Relaxed crystal structures

Pd3AuSn2Sb6 (R-3), relaxed in r2SCAN:
{"group": "R-3", "cell": {"a": 9.311, "c": 11.38}, "sites": [["Pd", "9d", 0.5, 0, 0.5], ["Au", "3b", 0, 0, 0.5], ["Sn", "6c", 0, 0, 0.1277], ["Sb", "18f", 0.002, 0.256, 0.6288]]}

Cs3AuSn2Sb2 (Cmm2), relaxed in r2SCAN:
{"group": "Cmm2", "cell": {"a": 10.717, "b": 10.202, "c": 7.405}, "sites": [["Cs", "2b", 0, 0.5, 0], ["Cs", "4c", 0.25, 0.25, 0.4936], ["Au", "2b", 0, 0.5, 0.4997], ["Sn", "4d", 0.136, 0, 0.1191], ["Sb", "4e", 0, 0.1385, 0.8414]]}

Cs3CuAu2Sb2 (C2/m), relaxed in r2SCAN:
{"group": "C2/m", "cell": {"a": 11.335, "b": 6.939, "c": 8.324, "beta": 116.48}, "sites": [["Cs", "2d", 0, 0.5, 0.5], ["Cs", "4i", 0.083, 0, 0.2514], ["Cu", "2b", 0, 0.5, 0], ["Au", "4e", 0.25, 0.25, 0], ["Sb", "4i", 0.2649, 0, 0.7667]]}

Cs3Ag2AuSb2 (C2/m), relaxed in r2SCAN:
{"group": "C2/m", "cell": {"a": 11.971, "b": 6.571, "c": 8.785, "beta": 119.44}, "sites": [["Cs", "2d", 0, 0.5, 0.5], ["Cs", "4i", 0.0812, 0, 0.2547], ["Au", "2b", 0, 0.5, 0], ["Ag", "4e", 0.25, 0.25, 0], ["Sb", "4i", 0.2522, 0, 0.7571]]}

Cs3Cu2AuSb2 (C2/m), relaxed in r2SCAN:
{"group": "C2/m", "cell": {"a": 11.778, "b": 6.534, "c": 8.411, "beta": 117.93}, "sites": [["Cs", "2d", 0, 0.5, 0.5], ["Cs", "4i", 0.0875, 0, 0.2543], ["Au", "2b", 0, 0.5, 0], ["Cu", "4e", 0.25, 0.25, 0], ["Sb", "4i", 0.2481, 0, 0.7732]]}

Cs3Au3Sb2 (Cmce), relaxed in r2SCAN:
{"group": "Cmce", "cell": {"a": 7.411, "b": 21.326, "c": 8.111}, "sites": [["Cs", "8f", 0, 0.8008, 0.4172], ["Cs", "4b", 0.5, 0, 0], ["Au", "8e", 0.25, 0.1294, 0.25], ["Au", "4a", 0, 0, 0], ["Sb", "8f", 0, 0.1236, 0.0161]]}

Cs3Au3Sb2 (Cccm), relaxed in r2SCAN:
{"group": "Cccm", "cell": {"a": 7.753, "b": 21.938, "c": 7.631}, "sites": [["Cs", "8l", 0.2144, 0.5518, 0], ["Cs", "4f", 0.25, 0.75, 0], ["Au", "8h", 0, 0.8703, 0.25], ["Au", "4e", 0.25, 0.25, 0], ["Sb", "8l", 0.7597, 0.8705, 0]]}
